Relaxed surfaces of TaNb4S4 (I4/m)

Miller indices refer to the conventional cell with roughly a = 9.5 Å, c = 3.3 Å. A slab's termination, or an adsorbate's site, needn't be the most stable one. Unless it was free, the lattice is the bulk crystal's, which may come from another functional.

A (110) slab (8 Nb, 8 S and 2 Ta atoms), relaxed in PBEsol:
18
Lattice="3.2822 0 0 1.6411 6.7886 0 0 0 26.2378" pbc="T T F"
S 1.635 5.443 7.437
Nb 1.635 0.549 7.68
S 3.276 2.337 8.209
Nb 3.277 4.571 9.19
Ta 4.918 6.775 9.727
Nb 1.636 2.21 10.238
S 1.636 4.513 11.135
S 3.276 1.455 11.989
Nb 3.277 6.266 11.97
S 3.288 5.334 14.249
Nb 3.288 0.523 14.268
S 1.647 2.275 15.102
Nb 1.647 4.579 16
Ta 1.647 0.014 16.511
Nb 3.288 2.217 17.048
S 3.288 4.451 18.029
Nb 1.647 6.239 18.558
S 1.647 1.346 18.8

A (120) slab (40 Nb, 40 S and 10 Ta atoms), relaxed in PBEsol:
90
Lattice="6.5645 0 0 0 21.4674 0 0 0 28.7154" pbc="T T F"
S 3.285 20.826 6.908
S 0.002 20.913 7.304
Nb 1.801 1.02 8.139
Nb 4.768 1.02 8.139
Nb 1.828 19.841 8.752
Nb 4.741 19.841 8.752
S 0.002 2.571 9.249
S 3.285 2.607 9.364
S 1.647 5.873 9.578
S 4.922 5.871 9.576
Ta 0.002 0.03 9.947
Ta 3.285 0.053 10.155
Nb 0.001 7.585 10.407
Nb 3.287 7.587 10.413
S 0.002 18.981 10.404
S 3.285 18.918 10.582
Nb 0.003 4.476 10.956
Nb 3.285 4.495 10.967
Nb 1.585 1.963 11.195
Nb 4.985 1.963 11.195
S 1.634 9.065 11.559
S 4.936 9.068 11.556
S 3.285 12.141 11.783
S 0.004 12.361 11.797
Nb 1.607 20.315 11.966
Nb 4.962 20.315 11.966
Ta 1.642 6.411 12.178
Ta 4.928 6.411 12.178
Nb 1.815 14.021 12.536
Nb 4.757 14.021 12.536
S 0.002 0.673 12.668
S 3.285 0.691 12.682
S 1.639 3.824 12.791
S 4.931 3.824 12.791
Nb 1.569 10.898 13.235
Nb 5.003 10.899 13.235
Nb 0.002 8.29 13.437
Nb 3.285 8.331 13.44
S 0.003 15.54 13.576
S 3.286 15.698 13.566
S 1.635 18.712 13.822
S 4.935 18.712 13.821
Nb 3.285 5.203 14.137
Nb 0.002 5.203 14.157
Ta 0.004 12.983 14.299
Ta 3.286 12.758 14.361
Nb 0.002 20.544 14.507
Nb 3.285 20.54 14.524
S 1.655 7.032 14.838
S 4.915 7.032 14.839
S 0.003 10.041 15.098
S 3.286 10.201 15.082
Nb 0.002 17.408 15.222
Nb 3.286 17.455 15.22
Nb 1.721 14.843 15.426
Nb 4.85 14.842 15.426
S 1.643 0.451 15.87
S 4.927 0.452 15.87
S 0.002 3.609 16.011
S 3.284 3.582 15.973
Nb 1.474 11.719 16.125
Nb 5.098 11.719 16.125
Ta 1.635 19.331 16.483
Ta 4.934 19.331 16.483
Nb 1.616 5.43 16.693
Nb 4.953 5.43 16.693
S 3.285 13.381 16.862
S 0.004 13.598 16.877
S 1.655 16.676 17.1
S 4.915 16.673 17.102
Nb 1.599 2.308 17.469
Nb 4.969 2.309 17.469
Nb 3.285 21.244 17.693
Nb 0.002 21.271 17.705
S 3.284 6.835 18.082
Nb 0 18.147 18.249
S 0.002 6.757 18.251
Nb 3.287 18.164 18.25
Ta 3.284 4.227 18.506
Ta 0.002 4.243 18.708
S 1.634 19.868 19.082
S 4.936 19.87 19.084
S 3.284 1.661 19.303
S 0.002 1.709 19.41
Nb 1.828 5.904 19.906
Nb 4.741 5.904 19.906
Nb 1.802 3.257 20.521
Nb 4.767 3.257 20.521
S 0.002 4.83 21.352
S 3.284 4.92 21.751

A (310) slab (32 Nb, 32 S and 8 Ta atoms), relaxed in PBEsol:
72
Lattice="6.5645 0 0 1.6411 15.1797 0 0 0 28.6236" pbc="T T F"
S 4.93 7.896 7.128
S 1.648 7.681 7.454
Nb 3.468 5.896 7.7
Nb 6.392 5.896 7.7
S 1.647 4.103 8.238
S 4.932 3.931 8.283
Nb 3.444 8.164 9.176
Nb 6.417 8.165 9.176
Ta 1.647 6.17 9.743
Ta 4.932 6.038 9.88
Nb 3.261 3.884 10.239
Nb 6.6 3.878 10.24
S 3.293 1.449 10.318
S 6.566 1.428 10.333
Nb 3.316 14.766 10.686
Nb 6.544 14.763 10.679
S 1.648 8.448 11.047
S 4.931 8.411 11.15
S 4.928 12.942 11.337
S 1.65 12.976 11.324
S 1.648 4.7 12.009
Nb 3.262 6.648 11.998
Nb 6.599 6.648 12
S 4.93 4.671 12.079
Nb 1.657 2.217 12.192
Nb 4.921 2.203 12.199
Ta 0.006 0 12.758
Ta 4.932 15.17 12.774
Nb 3.284 12.966 13.298
Nb 6.577 12.963 13.291
S 3.283 10.524 13.52
S 6.579 10.525 13.513
Nb 1.642 8.583 13.58
Nb 4.937 8.596 13.596
S 3.283 2.284 14.116
S 6.577 2.288 14.109
S 3.295 6.816 14.471
S 6.566 6.812 14.478
Nb 1.641 0.504 14.991
Nb 4.937 0.517 15.007
S 1.641 13.755 15.074
S 4.937 13.756 15.067
Nb 1.643 11.317 15.296
Nb 4.936 11.313 15.289
Ta 3.288 9.11 15.813
Ta 6.573 9.1 15.829
Nb 1.657 6.897 16.388
Nb 4.921 6.883 16.395
S 1.649 4.429 16.508
Nb 3.317 2.453 16.589
Nb 6.544 2.453 16.587
S 4.93 4.4 16.578
S 3.292 11.338 17.251
S 6.57 11.303 17.263
S 1.648 0.689 17.438
S 4.931 0.652 17.54
Nb 1.676 9.517 17.908
Nb 4.904 9.514 17.901
Nb 3.317 5.216 18.348
Nb 6.543 5.222 18.347
S 3.285 7.651 18.27
S 6.576 7.672 18.254
Ta 1.647 3.062 18.707
Ta 4.932 2.93 18.844
Nb 0.161 0.935 19.411
Nb 3.135 0.936 19.411
S 4.932 4.997 20.349
S 1.647 5.169 20.304
Nb 3.11 3.204 20.887
Nb 6.751 3.204 20.887
S 4.93 1.419 21.133
S 1.648 1.204 21.46

A (130) slab (32 Nb, 32 S and 8 Ta atoms), relaxed in PBEsol:
72
Lattice="6.5645 0 0 1.6411 15.1797 0 0 0 29.3675" pbc="T T F"
S 1.648 14.977 6.945
S 4.93 15.01 7.355
Nb 1.489 1.27 8.398
Nb 5.089 1.27 8.398
Nb 3.103 13.741 8.63
Nb 6.757 13.74 8.63
S 3.289 2.644 9.713
S 6.571 2.671 9.83
Ta 3.289 0.032 10.053
S 4.93 12.656 10.144
Ta 0.007 0.022 10.257
S 1.648 12.558 10.303
S 1.651 5.875 10.472
S 4.927 5.882 10.474
Nb 3.285 7.47 11.526
Nb 6.576 7.463 11.527
Nb 1.699 1.777 11.555
Nb 4.879 1.777 11.556
Nb 3.289 4.308 11.651
Nb 6.571 4.329 11.666
Nb 3.319 13.747 11.877
Nb 6.541 13.747 11.877
S 3.289 0.279 12.812
S 6.572 0.301 12.847
S 1.647 8.792 12.849
S 4.93 8.79 12.844
Ta 1.653 6.068 13.124
Ta 4.925 6.07 13.124
S 1.651 3.415 13.379
S 4.926 3.413 13.379
S 3.288 11.876 13.482
S 6.572 11.877 13.483
Nb 1.65 13.608 14.427
Nb 4.928 13.613 14.409
Nb 3.288 7.805 14.625
Nb 6.573 7.8 14.628
Nb 1.646 10.414 14.689
Nb 4.931 10.41 14.692
Nb 3.291 4.601 14.908
Nb 6.569 4.606 14.89
S 1.647 6.337 15.834
S 4.931 6.338 15.835
S 3.292 14.801 15.938
S 6.567 14.8 15.938
Ta 3.294 12.144 16.194
Ta 6.566 12.146 16.193
S 6.571 2.733 16.471
S 3.289 2.755 16.505
S 3.288 9.424 16.473
S 6.572 9.422 16.469
Nb 1.678 4.467 17.44
Nb 4.9 4.467 17.44
Nb 1.648 13.885 17.651
Nb 4.93 13.906 17.666
Nb 1.698 1.257 17.762
Nb 4.879 1.257 17.762
Nb 4.934 10.744 17.791
Nb 1.643 10.752 17.79
S 3.292 12.332 18.843
S 6.568 12.339 18.845
S 6.571 5.656 19.014
Ta 6.571 3.013 19.06
S 3.289 5.558 19.173
Ta 3.289 3.002 19.264
S 6.571 0.363 19.487
S 3.288 0.391 19.604
Nb 1.461 4.474 20.687
Nb 5.116 4.474 20.687
Nb 1.489 1.765 20.919
Nb 5.089 1.765 20.919
S 3.289 3.204 21.963
S 6.571 3.237 22.373
